Relaxed structures from a DFT study of gaseous CI2; name: diiodomethylene

They can include metastable forms and fragments. An ion may have rearranged or come apart. Learned potentials proposed many of the starting structures.

The neutral form of CI2 (1 C and 2 I atoms, singlet), relaxed in ωB97X-D3(BJ):
3
pbc="F F F"
C -0.693 0.306 0.154
I 0.382 0.675 -1.563
I 0.312 -0.981 1.409

The cation of CI2 (1 C and 2 I atoms, charge +1, doublet), relaxed in ωB97X-D3(BJ):
3
pbc="F F F"
C -0.386 0.157 0.117
I 0.109 0.872 -1.605
I 0.277 -1.029 1.487

The anion of CI2 (1 C and 2 I atoms, charge -1, doublet), relaxed in ωB97X-D3(BJ):
3
pbc="F F F"
C -0.248 0.321 -0.798
I -1.476 0.182 1.033
I 1.724 -0.503 -0.235
